Relaxed structures from a DFT study of an adatom of C on free-standing monolayer 1T-PtSe2

They can include metastable forms and reference structures, such as a clean host or a free molecule. Learned potentials proposed many of the starting structures, and made any amorphous part.

A slab (CPt25Se50, charge +2), relaxed in r2SCAN+rVV10:
76
Lattice="18.4222 0 0 -9.2111 15.9541 0 0 0 19" pbc="T T F"
Se 12.826 1.081 7.735
Se 16.443 1.119 7.656
Se 9.166 1.073 7.798
Se 7.345 4.285 7.814
Se 11.042 4.304 7.787
Se 14.775 4.252 7.845
Se 1.813 13.81 7.829
Se 5.521 13.804 7.808
Se 5.448 1.029 7.943
Se 0.067 4.186 7.949
Se 3.607 4.232 7.949
Se -1.805 7.42 7.894
Se 1.834 7.425 7.91
Se 5.505 7.458 7.874
Se 9.219 7.521 7.869
Se 12.92 7.486 7.88
Se -0.003 10.618 7.901
Se 3.674 10.621 7.867
Se -3.675 10.66 7.942
Se 7.392 10.679 7.908
Se -1.87 13.809 7.912
Se 1.884 1.07 7.987
Se 11.055 10.775 8.008
Se -5.531 13.854 8.066
Se 9.292 13.932 8.079
Pt 11.022 0.011 9.113
Pt 14.654 0.016 9.065
Pt 9.208 3.215 9.118
Pt 12.88 3.211 9.085
Pt 16.553 3.153 9.112
Pt 7.373 0.011 9.192
Pt 18.23 0.162 9.157
Pt 5.54 3.208 9.185
Pt 0.015 6.345 9.24
Pt 14.751 6.347 9.18
Pt 3.687 6.374 9.224
Pt 7.374 6.409 9.17
Pt 11.056 6.407 9.165
Pt -1.831 9.549 9.232
Pt 1.844 9.561 9.217
Pt 5.526 9.588 9.201
Pt 0.002 12.756 9.204
Pt 3.67 12.765 9.156
Pt 7.361 12.806 9.223
Pt 1.888 3.165 9.347
Pt -5.516 9.582 9.253
Pt 9.215 9.616 9.255
Pt -3.659 12.757 9.31
Pt 3.733 0.014 9.394
Pt -7.347 12.817 9.455
Se 14.708 2.113 10.418
Se 11.055 2.154 10.412
Se 3.65 14.917 10.44
Se 7.401 2.166 10.48
Se -1.828 5.221 10.528
Se 5.568 5.325 10.515
Se 9.22 5.329 10.467
Se 12.882 5.298 10.479
Se -3.681 8.455 10.531
Se 3.702 8.504 10.528
Se 7.371 8.514 10.525
Se 1.855 11.707 10.515
Se 5.513 11.729 10.498
Se 0.012 14.914 10.49
Se 7.22 14.981 10.473
Se 3.784 2.183 10.646
Se 1.851 5.319 10.613
Se 0.008 8.481 10.552
Se 11.054 8.5 10.553
Se -1.801 11.67 10.574
Se 9.15 11.719 10.648
Se -3.583 14.899 10.641
C 1.005 0.023 10.676
Se -5.476 11.651 10.665
Se -6.985 14.684 11.123
Se 0.606 1.672 11.344

A slab (CPt25Se50, charge +2, net moment 2 μB), relaxed in r2SCAN+rVV10:
76
Lattice="18.4222 0 0 -9.2111 15.9541 0 0 0 19" pbc="T T F"
Se 12.796 1.116 7.848
Se 16.371 1.123 7.751
Se 9.179 1.104 7.925
Se 11.029 4.353 7.941
Se 5.493 13.793 7.944
Se 5.493 1.063 8.036
Se 7.35 4.313 7.971
Se 14.764 4.267 7.997
Se 5.502 7.457 8.043
Se 3.663 10.611 8.026
Se -1.856 13.807 8.039
Se 1.813 13.819 7.963
Se 0.073 4.148 8.145
Se 3.62 4.23 8.1
Se -1.804 7.401 8.072
Se 1.826 7.406 8.086
Se 9.218 7.549 8.058
Se 12.921 7.505 8.07
Se -3.676 10.647 8.102
Se -0.005 10.606 8.052
Se 7.385 10.68 8.081
Se 1.856 1.048 8.174
Se 11.051 10.79 8.196
Se -5.531 13.846 8.202
Se 9.252 13.942 8.222
Pt 11.023 0.022 9.247
Pt 14.605 0.01 9.181
Pt 16.517 3.118 9.247
Pt 12.854 3.227 9.225
Pt 7.395 0.015 9.314
Pt 18.152 0.171 9.284
Pt 5.554 3.21 9.339
Pt 9.208 3.234 9.266
Pt 7.373 6.42 9.344
Pt 0.008 12.751 9.348
Pt 3.652 12.756 9.312
Pt 0.016 6.315 9.421
Pt 14.749 6.343 9.362
Pt 3.685 6.365 9.4
Pt 11.051 6.434 9.352
Pt -1.829 9.537 9.396
Pt 1.835 9.545 9.384
Pt -5.517 9.603 9.44
Pt 5.515 9.582 9.37
Pt 9.208 9.642 9.446
Pt -3.649 12.759 9.445
Pt 7.33 12.81 9.384
Pt 3.759 0.006 9.513
Pt 1.9 3.131 9.555
Pt -7.358 12.859 9.608
Se 14.657 2.094 10.55
Se 7.418 2.151 10.623
Se 11.047 2.151 10.562
Se 9.216 5.333 10.64
Se 0.022 14.904 10.635
Se 3.623 14.898 10.599
Se 7.158 14.983 10.619
Se -1.836 5.182 10.695
Se 5.569 5.32 10.682
Se 12.87 5.295 10.65
Se -3.678 8.458 10.712
Se 0.003 8.461 10.723
Se 3.694 8.499 10.705
Se 7.36 8.526 10.707
Se 11.05 8.526 10.747
Se -1.796 11.667 10.722
Se 1.843 11.69 10.68
Se 5.489 11.721 10.67
Se 3.83 2.155 10.792
Se 1.869 5.309 10.792
Se -5.48 11.698 10.821
Se 9.137 11.767 10.816
Se -3.557 14.905 10.753
C 0.816 0.027 10.919
Se 0.406 1.82 11.249
Se -6.964 14.83 11.188

A slab (CPt25Se50), relaxed in r2SCAN+rVV10:
76
Lattice="18.4222 0 0 -9.2111 15.9541 0 0 0 19" pbc="T T F"
Se 5.52 1.093 7.888
Se 9.169 1.103 7.855
Se 12.858 1.101 7.913
Se 7.356 4.298 7.915
Se 11.065 4.273 7.939
Se -1.849 13.814 7.914
Se 1.843 13.804 7.945
Se 1.858 1.094 7.956
Se -0.029 4.219 8.033
Se 14.763 4.214 8.024
Se 3.667 4.282 7.954
Se -1.842 7.419 7.989
Se 1.831 7.441 7.988
Se 12.906 7.435 7.972
Se 5.525 7.483 7.979
Se 9.203 7.471 7.961
Se -3.683 10.615 7.965
Se -0.001 10.61 7.964
Se 3.691 10.643 8.019
Se 11.055 10.648 8.008
Se -5.539 13.809 7.974
Se 7.357 10.752 8.103
Se 5.548 13.809 8.106
Se 9.222 13.837 8.133
Se 16.58 0.948 8.222
Pt 7.362 0.011 9.209
Pt 10.988 0.011 9.213
Pt 5.529 3.21 9.24
Pt 9.196 3.208 9.224
Pt 3.721 0.011 9.257
Pt 1.854 3.2 9.317
Pt 12.877 3.189 9.3
Pt -0.005 6.367 9.323
Pt 3.685 6.397 9.301
Pt 7.365 6.399 9.284
Pt 11.05 6.384 9.282
Pt 14.738 6.362 9.314
Pt -5.517 9.559 9.304
Pt -1.843 9.557 9.296
Pt 1.833 9.566 9.313
Pt 9.215 9.576 9.328
Pt -3.673 12.756 9.272
Pt -0.015 12.756 9.261
Pt 16.575 3.157 9.4
Pt 5.525 9.596 9.355
Pt -7.331 12.75 9.374
Pt 3.651 12.76 9.351
Pt 5.411 15.925 9.444
Pt 0.119 0.007 9.459
Pt 7.391 12.766 9.509
Se 7.368 2.129 10.539
Se 3.725 2.13 10.588
Se 10.999 2.118 10.556
Se 1.859 5.325 10.639
Se 5.534 5.317 10.6
Se 9.204 5.312 10.588
Se 12.873 5.317 10.626
Se -3.683 8.497 10.626
Se -0.006 8.503 10.632
Se 3.682 8.511 10.643
Se 11.054 8.497 10.621
Se -5.472 11.677 10.642
Se -1.841 11.699 10.598
Se 1.795 11.697 10.63
Se -3.652 14.898 10.57
Se -0.039 14.9 10.552
Se 3.495 14.9 10.646
Se 14.668 2.141 10.701
Se 0.06 2.163 10.719
Se -1.848 5.319 10.661
Se 7.374 8.502 10.654
Se 9.282 11.637 10.735
Se 5.475 11.711 10.741
Se -7.203 14.886 10.698
C 6.26 14.777 10.795
Se 8.019 14.723 11.145

A slab (CPt25Se50, net moment 2 μB), relaxed in r2SCAN+rVV10:
76
Lattice="18.4222 0 0 -9.2111 15.9541 0 0 0 19" pbc="T T F"
Se 12.826 1.093 7.822
Se 16.453 1.122 7.776
Se 14.61 4.367 7.821
Se 9.183 1.091 7.889
Se 7.349 4.307 7.948
Se 11.006 4.335 7.892
Se 1.827 13.801 7.917
Se 5.529 13.786 7.923
Se 5.506 1.065 8.008
Se -1.8 7.401 8.015
Se 5.507 7.449 8.027
Se 9.205 7.535 8.018
Se 12.89 7.513 7.996
Se 0.009 10.594 7.999
Se 3.684 10.599 7.989
Se -1.853 13.798 7.993
Se 0.096 4.132 8.131
Se 3.633 4.224 8.086
Se 1.848 7.397 8.05
Se -3.678 10.638 8.051
Se 7.392 10.666 8.052
Se 11.047 10.769 8.144
Se 1.885 1.027 8.167
Se -5.515 13.83 8.161
Se 9.279 13.909 8.191
Pt 11.032 0.01 9.197
Pt 14.651 0.017 9.157
Pt 9.208 3.218 9.231
Pt 12.858 3.223 9.166
Pt 16.525 3.166 9.195
Pt 7.399 0.004 9.277
Pt 18.227 0.118 9.302
Pt 5.562 3.201 9.323
Pt 7.374 6.411 9.321
Pt 11.048 6.419 9.293
Pt 14.732 6.368 9.284
Pt -1.823 9.536 9.337
Pt 1.847 9.545 9.335
Pt 5.526 9.581 9.343
Pt 0.014 12.745 9.291
Pt 3.673 12.757 9.262
Pt 0.017 6.316 9.371
Pt 3.689 6.36 9.38
Pt -5.519 9.594 9.384
Pt 9.214 9.625 9.406
Pt -3.639 12.745 9.401
Pt 7.355 12.801 9.356
Pt 1.92 3.113 9.537
Pt -5.423 15.94 9.483
Pt -7.331 12.827 9.567
Se 11.054 2.135 10.516
Se 14.676 2.134 10.468
Se 3.641 14.91 10.535
Se 7.425 2.132 10.596
Se -1.874 5.216 10.6
Se 9.225 5.319 10.601
Se 12.878 5.298 10.569
Se 1.853 11.702 10.618
Se 5.497 11.728 10.63
Se 0.032 14.897 10.577
Se 7.191 14.975 10.587
Se 5.572 5.313 10.664
Se -3.669 8.471 10.659
Se 0.006 8.474 10.665
Se 3.695 8.506 10.671
Se 7.368 8.52 10.679
Se 11.062 8.511 10.693
Se -1.781 11.664 10.667
Se -3.533 14.879 10.722
Se 3.852 2.126 10.779
Se 1.859 5.305 10.755
Se -5.453 11.68 10.786
Se 9.163 11.748 10.78
C -8.321 15.928 10.928
Se 0.461 1.769 11.224
Se -6.894 14.772 11.164

A slab (CPt25Se50), relaxed in r2SCAN+rVV10:
76
Lattice="18.4222 0 0 -9.2111 15.9541 0 0 0 19" pbc="T T F"
Se 12.79 1.108 7.843
Se 16.391 1.127 7.768
Se 9.182 1.099 7.907
Se 11.037 4.34 7.94
Se 1.808 13.806 7.943
Se 5.511 13.79 7.946
Se 5.537 1.103 7.958
Se 3.661 4.258 8.043
Se 7.373 4.328 7.962
Se 14.755 4.262 7.99
Se 5.518 7.465 8.04
Se -0.01 10.594 8.025
Se 3.674 10.601 8.009
Se -1.87 13.802 8.007
Se 0.072 4.142 8.141
Se -1.809 7.392 8.058
Se 1.831 7.398 8.068
Se 9.224 7.539 8.058
Se 12.916 7.487 8.058
Se -3.686 10.631 8.079
Se 7.396 10.674 8.082
Se 1.835 1.044 8.177
Se 11.049 10.765 8.18
Se -5.536 13.833 8.163
Se 9.257 13.939 8.218
Pt 11.014 0.01 9.228
Pt 14.62 0.011 9.175
Pt 16.52 3.127 9.236
Pt 12.863 3.212 9.227
Pt 7.378 0.013 9.278
Pt 18.17 0.159 9.308
Pt 5.555 3.215 9.31
Pt 9.211 3.224 9.254
Pt 7.378 6.422 9.344
Pt 11.055 6.419 9.347
Pt -0.006 12.748 9.311
Pt 3.656 12.755 9.284
Pt 3.766 0.005 9.443
Pt 0.02 6.315 9.404
Pt 14.751 6.339 9.353
Pt 3.688 6.369 9.382
Pt -1.832 9.535 9.372
Pt 1.837 9.546 9.355
Pt -5.518 9.591 9.423
Pt 5.523 9.589 9.364
Pt 9.214 9.636 9.444
Pt -3.66 12.754 9.411
Pt 7.344 12.814 9.382
Pt 1.903 3.126 9.531
Pt -7.35 12.853 9.583
Se 11.044 2.136 10.545
Se 14.668 2.09 10.543
Se 7.409 2.143 10.589
Se 9.218 5.324 10.635
Se 12.88 5.288 10.645
Se 1.837 11.702 10.638
Se 0.007 14.899 10.599
Se 3.624 14.901 10.566
Se 7.171 14.987 10.614
Se 3.837 2.143 10.733
Se -1.829 5.192 10.683
Se 5.562 5.322 10.665
Se -3.673 8.46 10.695
Se 0.007 8.472 10.695
Se 3.689 8.511 10.687
Se 7.358 8.532 10.709
Se 11.056 8.517 10.738
Se -1.801 11.671 10.687
Se 5.483 11.735 10.655
Se -3.57 14.902 10.704
Se 1.877 5.306 10.764
Se -5.475 11.689 10.793
Se 9.15 11.771 10.806
Se -6.943 14.85 11.106
C -8.5 15.86 11.065
Se 0.429 1.743 11.232

A slab (CPt25Se50, charge +1, net moment 1 μB), relaxed in r2SCAN+rVV10:
76
Lattice="18.4222 0 0 -9.2111 15.9541 0 0 0 19" pbc="T T F"
Se 16.39 1.125 7.758
Se 9.17 1.09 7.919
Se 12.799 1.096 7.852
Se 11.039 4.332 7.935
Se 5.507 13.792 7.937
Se 5.492 1.069 8.024
Se 7.355 4.312 7.964
Se 14.771 4.256 7.996
Se 5.511 7.461 8.035
Se 9.225 7.539 8.045
Se -0.009 10.6 8.042
Se 3.67 10.607 8.012
Se -1.87 13.804 8.033
Se 1.804 13.806 7.954
Se 0.077 4.155 8.135
Se 3.627 4.24 8.088
Se -1.804 7.399 8.063
Se 1.833 7.407 8.074
Se 12.924 7.491 8.057
Se -3.68 10.644 8.093
Se 7.396 10.678 8.068
Se 1.865 1.058 8.16
Se 11.054 10.783 8.182
Se -5.53 13.846 8.189
Se 9.268 13.943 8.213
Pt 11.012 0.011 9.235
Pt 14.624 0.013 9.177
Pt 16.534 3.124 9.249
Pt 12.866 3.212 9.224
Pt 7.379 0.013 9.307
Pt 18.176 0.171 9.282
Pt 5.554 3.215 9.33
Pt 9.209 3.224 9.256
Pt 7.379 6.42 9.334
Pt 11.057 6.418 9.336
Pt -0.004 12.75 9.331
Pt 3.658 12.759 9.288
Pt 0.021 6.323 9.41
Pt 14.753 6.339 9.351
Pt 3.691 6.375 9.388
Pt -1.831 9.539 9.384
Pt -5.518 9.592 9.423
Pt 1.84 9.551 9.365
Pt 5.525 9.59 9.355
Pt 9.215 9.634 9.43
Pt -3.658 12.756 9.437
Pt 7.347 12.813 9.367
Pt 3.761 0.009 9.497
Pt 1.908 3.14 9.54
Pt -7.35 12.853 9.595
Se 11.047 2.144 10.545
Se 14.676 2.095 10.544
Se 7.413 2.153 10.608
Se 9.221 5.328 10.626
Se 12.879 5.289 10.639
Se 5.495 11.736 10.644
Se 0.011 14.906 10.615
Se 3.629 14.909 10.567
Se 7.178 14.987 10.601
Se -1.826 5.194 10.689
Se 5.572 5.328 10.671
Se -3.678 8.457 10.697
Se 0.008 8.474 10.705
Se 3.699 8.514 10.687
Se 7.365 8.529 10.693
Se 11.053 8.514 10.729
Se -1.801 11.67 10.708
Se 1.845 11.705 10.65
Se -3.567 14.901 10.746
Se 3.831 2.158 10.778
Se 1.874 5.319 10.778
Se -5.48 11.684 10.809
Se 9.145 11.761 10.8
C 0.833 0.025 10.919
Se 0.426 1.821 11.242
Se -6.951 14.823 11.176

A slab (CPt25Se50, charge +1, net moment 3 μB), relaxed in r2SCAN+rVV10:
76
Lattice="18.4222 0 0 -9.2111 15.9541 0 0 0 19" pbc="T T F"
Se 12.84 1.114 7.838
Se 16.431 1.116 7.756
Se 14.572 4.4 7.786
Se 9.202 1.095 7.919
Se 10.998 4.352 7.902
Se 5.508 1.058 8.042
Se 7.346 4.299 7.975
Se -1.803 7.405 8.021
Se 5.493 7.445 8.049
Se 9.189 7.542 8.03
Se 12.873 7.537 8.002
Se 0.009 10.604 8.025
Se 3.676 10.609 8.023
Se -1.843 13.805 8.019
Se 1.841 13.816 7.953
Se 5.526 13.796 7.958
Se 3.623 4.215 8.114
Se 1.839 7.394 8.076
Se -3.679 10.648 8.07
Se 7.38 10.669 8.074
Se 1.873 1.018 8.191
Se 0.089 4.116 8.163
Se 11.04 10.779 8.164
Se -5.518 13.835 8.187
Se 9.266 13.902 8.204
Pt 16.45 3.174 9.127
Pt 11.056 0.023 9.239
Pt 14.648 0.023 9.195
Pt 12.849 3.243 9.177
Pt 7.413 0.008 9.305
Pt 18.199 0.114 9.31
Pt 9.218 3.228 9.255
Pt 7.365 6.41 9.339
Pt 11.035 6.437 9.303
Pt 14.71 6.38 9.277
Pt 0.021 12.751 9.321
Pt 3.676 12.76 9.306
Pt 5.56 3.198 9.352
Pt 0.005 6.305 9.386
Pt 3.678 6.354 9.407
Pt -1.826 9.537 9.354
Pt 1.84 9.542 9.364
Pt -5.524 9.607 9.403
Pt 5.517 9.575 9.367
Pt 9.206 9.629 9.422
Pt -3.636 12.753 9.423
Pt 7.349 12.794 9.385
Pt -5.429 15.939 9.513
Pt 1.905 3.101 9.571
Pt -7.339 12.832 9.589
Se 14.653 2.144 10.5
Se 7.434 2.138 10.624
Se 11.062 2.147 10.555
Se -1.912 5.2 10.584
Se 9.222 5.33 10.622
Se 12.862 5.316 10.58
Se 0.045 14.902 10.61
Se 3.645 14.906 10.591
Se 7.186 14.963 10.626
Se 5.566 5.312 10.689
Se -3.677 8.471 10.669
Se -0.004 8.46 10.681
Se 3.687 8.498 10.698
Se 7.362 8.517 10.697
Se 11.053 8.52 10.709
Se -1.781 11.664 10.688
Se 1.852 11.696 10.653
Se 5.497 11.716 10.667
Se -3.529 14.888 10.744
Se 3.844 2.129 10.807
Se 1.845 5.299 10.783
Se -5.456 11.689 10.806
Se 9.158 11.747 10.803
C -8.344 15.928 10.937
Se 0.437 1.763 11.244
Se -6.915 14.776 11.186

A slab (CPt25Se50), relaxed in HSE06:
76
Lattice="18.4601 0 0 -9.23 15.9869 0 0 0 19" pbc="T T F"
Se 5.528 1.092 7.921
Se 9.184 1.102 7.885
Se 12.877 1.109 7.934
Se 7.368 4.304 7.944
Se -1.853 13.841 7.944
Se 1.857 1.093 7.988
Se 14.792 4.226 8.05
Se 3.672 4.287 7.985
Se 11.083 4.282 7.964
Se -1.846 7.435 8.018
Se 12.932 7.45 7.999
Se 1.833 7.455 8.019
Se 5.532 7.495 8.009
Se 9.22 7.483 7.988
Se -3.691 10.636 7.993
Se -0.001 10.631 7.993
Se 3.698 10.663 8.048
Se 11.076 10.668 8.034
Se -5.552 13.836 8.002
Se 1.85 13.83 7.975
Se -0.03 4.229 8.061
Se 7.37 10.765 8.123
Se 5.565 13.837 8.14
Se 16.613 0.956 8.24
Se 9.238 13.861 8.153
Pt 7.375 0.009 9.218
Pt 11.013 0.011 9.217
Pt 5.538 3.213 9.249
Pt 9.213 3.212 9.229
Pt 3.724 0.009 9.266
Pt 1.855 3.205 9.325
Pt 12.9 3.198 9.302
Pt -0.007 6.38 9.332
Pt 3.69 6.407 9.31
Pt 7.379 6.408 9.29
Pt 11.071 6.396 9.286
Pt 14.767 6.376 9.32
Pt -5.529 9.578 9.309
Pt -1.848 9.577 9.303
Pt 1.836 9.585 9.321
Pt 9.233 9.592 9.332
Pt -3.682 12.781 9.278
Pt -0.013 12.782 9.267
Pt 16.606 3.164 9.404
Pt 5.534 9.611 9.361
Pt -7.349 12.774 9.377
Pt 3.662 12.786 9.358
Pt 5.418 15.961 9.438
Pt 0.11 0.003 9.458
Pt 7.409 12.784 9.512
Se 7.382 2.132 10.525
Se 11.023 2.122 10.537
Se -0.037 14.929 10.537
Se 3.729 2.131 10.575
Se -1.855 5.33 10.646
Se 1.859 5.335 10.626
Se 5.544 5.325 10.586
Se 9.222 5.321 10.571
Se 12.898 5.33 10.61
Se -3.692 8.515 10.61
Se -0.008 8.52 10.618
Se 3.688 8.527 10.63
Se 7.389 8.516 10.637
Se 11.075 8.514 10.605
Se -5.487 11.7 10.625
Se -1.845 11.723 10.583
Se 1.801 11.722 10.614
Se -3.664 14.926 10.557
Se 3.513 14.934 10.623
Se 14.695 2.145 10.679
Se 0.054 2.162 10.701
Se 5.491 11.729 10.722
Se 9.298 11.66 10.716
Se -7.231 14.914 10.679
C 6.264 14.805 10.788
Se 8.025 14.741 11.115

A slab (CPt25Se50, net moment 2 μB), relaxed in HSE06:
76
Lattice="18.4601 0 0 -9.23 15.9869 0 0 0 19" pbc="T T F"
Se 12.851 1.094 7.822
Se 16.491 1.123 7.789
Se 14.622 4.384 7.809
Se 9.198 1.092 7.887
Se 11.018 4.345 7.886
Se 1.831 13.827 7.919
Se 5.541 13.813 7.931
Se 5.513 1.066 8.012
Se 7.356 4.316 7.95
Se -1.806 7.417 8.017
Se 5.51 7.463 8.035
Se 12.907 7.532 7.992
Se 9.213 7.552 8.017
Se 0.008 10.615 8.002
Se 3.689 10.62 7.996
Se -1.859 13.825 7.994
Se 0.1 4.139 8.144
Se 3.631 4.228 8.099
Se 1.85 7.41 8.059
Se -3.688 10.659 8.052
Se 7.401 10.688 8.06
Se 11.064 10.793 8.148
Se 1.888 1.024 8.182
Se -5.529 13.855 8.166
Se 9.295 13.935 8.201
Pt 14.681 0.019 9.139
Pt 12.872 3.232 9.138
Pt 11.052 0.009 9.174
Pt 9.222 3.224 9.207
Pt 16.544 3.182 9.168
Pt 3.678 12.783 9.245
Pt 7.412 0.002 9.255
Pt 18.27 0.113 9.304
Pt 5.57 3.205 9.307
Pt 7.383 6.422 9.303
Pt 11.062 6.433 9.266
Pt 14.751 6.388 9.256
Pt -1.83 9.555 9.317
Pt 1.848 9.563 9.32
Pt 5.532 9.599 9.329
Pt 0.012 12.77 9.27
Pt 7.367 12.826 9.344
Pt 0.012 6.329 9.357
Pt 3.691 6.372 9.369
Pt -5.534 9.613 9.362
Pt 9.228 9.643 9.388
Pt -3.648 12.769 9.382
Pt 1.926 3.112 9.535
Pt -5.432 15.968 9.47
Pt -7.346 12.848 9.554
Se 14.694 2.145 10.418
Se 11.07 2.138 10.47
Se 12.895 5.311 10.519
Se 0.029 14.926 10.533
Se 3.644 14.942 10.494
Se 7.438 2.134 10.553
Se -1.893 5.237 10.553
Se 5.581 5.321 10.629
Se 9.24 5.328 10.556
Se -3.683 8.492 10.615
Se 0.001 8.493 10.626
Se 3.698 8.523 10.636
Se 7.38 8.536 10.641
Se 11.08 8.525 10.649
Se -1.786 11.687 10.625
Se 1.853 11.726 10.578
Se 5.504 11.751 10.594
Se 7.207 15.007 10.551
Se 3.862 2.125 10.745
Se 1.857 5.315 10.723
Se -5.465 11.699 10.745
Se 9.181 11.767 10.743
Se -3.539 14.906 10.682
C -8.319 15.941 10.915
Se -6.893 14.789 11.13
Se 0.489 1.739 11.211

A slab (CPt25Se50), relaxed in HSE06:
76
Lattice="18.4601 0 0 -9.23 15.9869 0 0 0 19" pbc="T T F"
Se 16.424 1.136 7.781
Se 9.202 1.098 7.922
Se 12.817 1.108 7.859
Se 5.552 1.104 7.974
Se 7.388 4.335 7.978
Se 11.057 4.347 7.952
Se 14.786 4.269 8.005
Se -0.01 10.613 8.044
Se 3.681 10.621 8.027
Se -1.873 13.828 8.023
Se 1.813 13.833 7.959
Se 5.525 13.818 7.963
Se 3.667 4.264 8.066
Se -1.812 7.406 8.079
Se 1.835 7.411 8.091
Se 5.527 7.476 8.059
Se 12.941 7.5 8.072
Se 9.24 7.552 8.072
Se -3.693 10.65 8.096
Se 7.409 10.693 8.097
Se 1.842 1.043 8.196
Se 0.074 4.151 8.163
Se 11.072 10.786 8.196
Se -5.548 13.857 8.178
Se 9.276 13.963 8.232
Pt 11.038 0.008 9.221
Pt 14.655 0.012 9.167
Pt 16.548 3.137 9.232
Pt 9.229 3.229 9.246
Pt 12.885 3.218 9.218
Pt 7.396 0.01 9.272
Pt 18.215 0.154 9.31
Pt 5.569 3.219 9.307
Pt 7.392 6.432 9.339
Pt 11.075 6.43 9.339
Pt 14.778 6.355 9.348
Pt -0.005 12.772 9.305
Pt 3.665 12.781 9.278
Pt 3.777 0.002 9.436
Pt 0.019 6.326 9.405
Pt 3.695 6.38 9.383
Pt -5.53 9.609 9.417
Pt -1.836 9.554 9.369
Pt 1.841 9.564 9.353
Pt 5.533 9.607 9.359
Pt 9.231 9.653 9.436
Pt -3.667 12.778 9.405
Pt 7.359 12.838 9.376
Pt 1.913 3.125 9.534
Pt -7.364 12.874 9.577
Se 11.068 2.139 10.516
Se 14.697 2.097 10.511
Se 3.636 14.932 10.536
Se 7.427 2.143 10.562
Se 5.575 5.331 10.641
Se 9.237 5.332 10.606
Se 12.902 5.299 10.616
Se 1.842 11.726 10.61
Se 5.495 11.758 10.628
Se 0.008 14.926 10.571
Se 7.195 15.02 10.581
Se 3.849 2.141 10.709
Se -1.839 5.206 10.657
Se 1.881 5.317 10.744
Se -3.683 8.476 10.668
Se 0.007 8.49 10.672
Se 3.697 8.529 10.663
Se 7.373 8.548 10.681
Se 11.077 8.532 10.709
Se -1.805 11.695 10.66
Se -3.577 14.93 10.676
Se -5.487 11.711 10.766
Se 9.169 11.79 10.776
Se -6.946 14.876 11.078
C -8.498 15.885 11.057
Se 0.461 1.721 11.219

A slab (CPt25Se50), relaxed in HSE06:
76
Lattice="18.4601 0 0 -9.23 15.9869 0 0 0 19" pbc="T T F"
Se 12.854 1.093 7.817
Se 16.496 1.122 7.787
Se 14.624 4.383 7.804
Se 9.2 1.091 7.882
Se 7.358 4.315 7.946
Se 11.019 4.344 7.881
Se 1.833 13.826 7.914
Se 5.543 13.811 7.928
Se 5.514 1.065 8.008
Se -1.804 7.416 8.012
Se 5.512 7.461 8.03
Se 12.909 7.531 7.987
Se 9.214 7.551 8.013
Se 0.01 10.614 7.998
Se 3.691 10.619 7.992
Se -3.687 10.658 8.047
Se -1.857 13.824 7.99
Se 0.103 4.139 8.141
Se 3.631 4.227 8.095
Se 1.852 7.409 8.055
Se 7.403 10.687 8.057
Se 11.065 10.792 8.144
Se 1.888 1.022 8.183
Se -5.527 13.855 8.163
Se 9.296 13.934 8.2
Pt 14.684 0.018 9.136
Pt 12.874 3.231 9.133
Pt 11.054 0.009 9.169
Pt 9.224 3.223 9.203
Pt 16.545 3.183 9.162
Pt 3.68 12.782 9.241
Pt 7.414 0.001 9.251
Pt 18.271 0.11 9.308
Pt 5.571 3.204 9.304
Pt 7.385 6.421 9.299
Pt 11.064 6.431 9.262
Pt 14.752 6.387 9.251
Pt -1.828 9.555 9.313
Pt 1.849 9.563 9.315
Pt 5.534 9.598 9.325
Pt 0.014 12.769 9.265
Pt 7.368 12.824 9.342
Pt 0.014 6.329 9.353
Pt 3.693 6.371 9.365
Pt -5.532 9.612 9.357
Pt 9.229 9.642 9.384
Pt -3.646 12.768 9.378
Pt 1.927 3.112 9.533
Pt -5.429 15.967 9.468
Pt -7.344 12.847 9.55
Se 14.696 2.145 10.414
Se 7.439 2.133 10.548
Se 11.073 2.138 10.465
Se -1.891 5.237 10.548
Se 12.897 5.31 10.514
Se 0.031 14.926 10.528
Se 3.646 14.941 10.489
Se 5.583 5.32 10.625
Se 9.242 5.327 10.552
Se -3.682 8.491 10.61
Se 0.003 8.492 10.622
Se 3.699 8.521 10.631
Se 7.381 8.534 10.637
Se 11.082 8.524 10.645
Se -1.784 11.687 10.62
Se 1.855 11.725 10.574
Se 5.505 11.749 10.591
Se 7.206 15.004 10.55
Se 3.864 2.124 10.743
Se 1.859 5.315 10.719
Se -5.463 11.697 10.741
Se 9.183 11.765 10.74
Se -3.536 14.905 10.678
C -8.319 15.934 10.919
Se -6.889 14.785 11.128
Se 0.49 1.733 11.213
